Relaxed structures: Pnma Pd3B(001) on P63/mmc WB2(0001)

2 cells of Pd3B(001) on 10 of WB2(0001), with [100] along [1-100]; the film is strained by −1.2% and −4.9% in the plane and +4.0% along its normal. The learned potential PET-MAD placed the film on the substrate, for up to three pairs of terminations. DFT then relaxed up to 6 Å on each side of the interface, with the rest of the substrate held and the rest of the film rigid, and the same atoms of each slab alone.

The interface (100 B, 60 Pd and 40 W atoms), relaxed in r2SCAN+rVV10:
200
Lattice="0 5.2063 0 -15.0293 0 0 0 0 38.4" pbc="T T F"
B -12.023 1.734 6.543
B -9.017 1.734 6.543
B -6.011 1.734 6.543
B -3.005 1.734 6.543
B 0.001 1.734 6.543
B -13.526 4.337 6.543
B -10.52 4.337 6.543
B -7.514 4.337 6.543
B -4.508 4.337 6.543
B -1.502 4.337 6.543
B -13.524 2.602 6.556
B -10.519 2.602 6.556
B -7.513 2.602 6.556
B -4.507 2.602 6.556
B -1.501 2.602 6.556
B -15.027 5.205 6.556
B -12.022 5.205 6.556
B -9.016 5.205 6.556
B -6.01 5.205 6.556
B -3.004 5.205 6.556
W -13.523 0.869 8.122
W -10.517 0.869 8.122
W -7.512 0.869 8.122
W -4.506 0.869 8.122
W -1.5 0.869 8.122
W -15.026 3.472 8.122
W -12.02 3.472 8.122
W -9.015 3.472 8.122
W -6.009 3.472 8.122
W -3.003 3.472 8.122
B -12.023 1.735 9.71
B -9.017 1.735 9.71
B -6.011 1.735 9.71
B -3.006 1.735 9.71
B 0 1.735 9.71
B -13.526 4.338 9.71
B -10.52 4.338 9.71
B -7.514 4.338 9.71
B -4.508 4.338 9.71
B -1.503 4.338 9.71
B -13.526 0.865 10.36
B -10.521 0.865 10.36
B -7.515 0.865 10.36
B -4.509 0.865 10.36
B -1.503 0.865 10.36
B -12.023 3.468 10.36
B -9.018 3.468 10.36
B -6.012 3.468 10.36
B -3.006 3.468 10.36
B 0 3.468 10.36
W -12.023 1.735 11.921
W -9.018 1.735 11.921
W -6.012 1.735 11.921
W -3.006 1.735 11.921
W 0 1.735 11.921
W -13.526 4.339 11.921
W -10.521 4.339 11.921
W -7.515 4.339 11.921
W -4.509 4.339 11.921
W -1.503 4.339 11.921
B -12.023 0 13.514
B -9.018 0 13.514
B -6.012 0 13.514
B -3.006 0 13.514
B 0 0 13.514
B -13.526 0.868 13.514
B -10.521 0.868 13.514
B -7.515 0.868 13.514
B -4.509 0.868 13.514
B -1.503 0.868 13.514
B -13.526 2.603 13.514
B -10.521 2.603 13.514
B -7.515 2.603 13.514
B -4.509 2.603 13.514
B -1.503 2.603 13.514
B -12.023 3.471 13.514
B -9.018 3.471 13.514
B -6.012 3.471 13.514
B -3.006 3.471 13.514
B 0 3.471 13.514
W -12.017 1.724 15.112
W -9.011 1.729 15.132
W -6.012 1.74 15.114
W -3 1.748 15.107
W -0.007 1.739 15.097
W -13.525 4.334 15.088
W -10.522 4.324 15.123
W -7.514 4.333 15.128
W -4.516 4.341 15.101
W -1.508 4.351 15.089
B -10.529 0.848 16.747
B -13.534 0.861 16.697
B -7.499 0.873 16.74
B -4.5 0.888 16.704
B -1.504 0.897 16.718
B -12.028 3.437 16.732
B -3.002 3.489 16.694
B -0.016 3.475 16.669
B -9.021 3.46 16.766
B -6.009 3.465 16.753
B -2.982 1.78 17.334
B -0.017 1.762 17.323
B -13.523 4.337 17.291
B -4.521 4.36 17.316
B -1.51 4.361 17.329
B -12.036 1.678 17.36
B -9.006 1.731 17.396
B -5.98 1.74 17.389
B -10.535 4.306 17.368
B -7.495 4.335 17.36
W -13.676 0.797 18.84
W -4.363 0.828 18.845
W -15.002 3.559 18.801
W -3.05 3.574 18.841
W -10.514 0.809 18.901
W -7.483 0.84 18.893
W -1.488 0.873 18.901
W -12.145 3.362 18.893
W -5.993 3.494 18.926
W -8.991 3.576 18.937
B -1.466 3.726 20.446
B -10.87 4.303 20.361
Pd -12.433 0.891 21.038
Pd -15.022 2.13 20.996
Pd -2.81 2.107 21.027
Pd -7.611 2.322 21.027
Pd -5.322 0.963 21.1
Pd -10.195 2.385 21.065
Pd -7.647 4.869 21.298
Pd -15.004 4.787 21.498
Pd -5.193 3.523 21.624
Pd -2.794 4.793 21.65
Pd -12.602 3.494 21.78
Pd -10.144 4.992 22.108
B -1.31 1.03 22.413
B -8.624 1.176 22.531
B -5.127 5.127 22.97
B -12.709 5.195 23.005
Pd -1.45 2.978 23.32
Pd -6.589 1.446 23.49
Pd -14.111 1.481 23.452
Pd -3.865 1.526 23.509
Pd -8.964 3.005 23.496
Pd -11.413 1.617 23.617
Pd -14.124 4.098 24.224
Pd -6.539 4.066 24.191
Pd -3.82 4.102 24.284
Pd -1.463 0.37 24.407
Pd -11.409 4.172 24.386
Pd -8.94 0.386 24.514
B -12.81 2.623 24.926
B -5.208 2.597 24.914
B -1.433 3.714 25.396
B -8.916 3.728 25.505
Pd -5.187 0.739 25.9
Pd -12.735 0.768 25.943
Pd -2.783 2.21 26.033
Pd -0.081 2.206 26.012
Pd -10.286 2.219 26.078
Pd -7.553 2.214 26.05
Pd -10.292 4.812 26.832
Pd -7.58 4.799 26.842
Pd -2.778 4.812 26.832
Pd -0.065 4.799 26.842
Pd -12.694 3.368 26.938
Pd -5.179 3.368 26.938
B -8.933 1.12 27.427
B -1.418 1.12 27.427
B -12.697 0.007 27.967
B -5.183 0.007 27.967
Pd -14.055 1.518 28.541
Pd -11.339 1.515 28.544
Pd -6.54 1.518 28.541
Pd -3.824 1.515 28.544
Pd -8.94 2.962 28.469
Pd -1.426 2.962 28.469
Pd -14.052 4.113 29.337
Pd -11.342 4.112 29.329
Pd -6.537 4.113 29.337
Pd -3.827 4.112 29.329
Pd -8.941 0.355 29.451
Pd -1.426 0.355 29.451
B -12.695 2.576 29.961
B -5.18 2.576 29.961
B -8.932 3.712 30.522
B -1.418 3.712 30.522
Pd -12.695 0.755 30.94
Pd -5.181 0.755 30.94
Pd -10.326 2.205 31.108
Pd -7.546 2.199 31.106
Pd -2.811 2.205 31.108
Pd -0.032 2.199 31.106
Pd -12.695 3.365 31.85
Pd -5.18 3.365 31.85
Pd -10.331 4.77 31.846
Pd -2.816 4.77 31.846
B -8.937 0.999 31.908
B -1.422 0.999 31.908
Pd -7.547 4.764 31.853
Pd -0.032 4.764 31.853

The strained slab of Pnma Pd3B(001) alone (20 B and 60 Pd atoms), relaxed in r2SCAN+rVV10:
80
Lattice="0 5.2063 0 -15.0293 0 0 0 0 24" pbc="T T F"
B -8.947 3.612 6.489
B -1.432 3.612 6.49
Pd -12.704 0.759 6.571
Pd -5.189 0.759 6.571
Pd -10.338 2.174 6.579
Pd -7.558 2.171 6.577
Pd -2.823 2.174 6.579
Pd -0.043 2.171 6.578
Pd -10.334 4.811 7.332
Pd -7.558 4.808 7.335
Pd -2.82 4.811 7.332
Pd -0.043 4.808 7.336
Pd -12.704 3.361 7.494
Pd -5.19 3.361 7.493
B -8.944 1.125 7.905
B -1.431 1.125 7.905
B -12.709 5.186 8.467
B -5.194 5.186 8.467
Pd -8.949 2.974 8.963
Pd -1.434 2.974 8.963
Pd -14.057 1.52 9.097
Pd -11.357 1.521 9.097
Pd -6.543 1.52 9.097
Pd -3.842 1.521 9.097
Pd -14.063 4.126 9.89
Pd -11.349 4.129 9.883
Pd -6.549 4.126 9.889
Pd -3.835 4.129 9.883
Pd -8.949 0.375 9.961
Pd -1.435 0.375 9.961
B -12.702 2.616 10.466
B -5.188 2.616 10.466
B -8.948 3.736 10.997
B -1.434 3.736 10.997
Pd -12.71 0.768 11.499
Pd -5.195 0.767 11.499
Pd -10.302 2.209 11.595
Pd -7.604 2.2 11.594
Pd -2.788 2.209 11.595
Pd -0.089 2.2 11.595
Pd -10.308 4.815 12.389
Pd -7.595 4.802 12.4
Pd -2.793 4.815 12.389
Pd -0.08 4.802 12.4
Pd -12.709 3.37 12.496
Pd -5.195 3.37 12.496
B -8.948 1.123 12.984
B -1.434 1.123 12.984
B -12.713 0.009 13.525
B -5.198 0.009 13.525
Pd -8.956 2.965 14.027
Pd -1.441 2.965 14.027
Pd -14.07 1.52 14.098
Pd -11.354 1.518 14.101
Pd -6.555 1.52 14.098
Pd -3.839 1.518 14.101
Pd -14.067 4.116 14.895
Pd -11.357 4.114 14.887
Pd -6.553 4.116 14.895
Pd -3.842 4.114 14.887
Pd -8.956 0.358 15.009
Pd -1.442 0.358 15.009
B -12.71 2.579 15.519
B -5.195 2.579 15.519
B -8.947 3.715 16.08
B -1.433 3.715 16.08
Pd -12.71 0.758 16.498
Pd -5.196 0.758 16.498
Pd -10.341 2.208 16.666
Pd -7.562 2.201 16.664
Pd -2.826 2.208 16.666
Pd -0.047 2.201 16.664
Pd -12.71 3.368 17.407
Pd -5.195 3.368 17.407
Pd -10.346 4.773 17.403
Pd -7.562 4.767 17.411
Pd -2.832 4.773 17.403
Pd -0.048 4.767 17.411
B -8.952 1.002 17.466
B -1.437 1.002 17.466
